Relaxed crystal structures

Cs2CoMn2S4 (I-42d), relaxed in r2SCAN:
{"group": "I-42d", "cell": {"a": 5.787, "c": 28.085}, "sites": [["Cs", "8d", 0.7421, 0.25, 0.125], ["Co", "4a", 0, 0, 0], ["Mn", "8c", 0, 0, 0.25], ["S", "16e", 0.2313, 0.2319, 0.0458]]}

CoCr3S6 (R-3), relaxed in r2SCAN:
{"group": "R-3", "cell": {"a": 5.887, "c": 16.352}, "sites": [["Co", "3b", 0, 0, 0.5], ["Cr", "3a", 0, 0, 0], ["Cr", "6c", 0, 0, 0.3215], ["S", "18f", -0.0087, 0.6821, 0.4158]]}
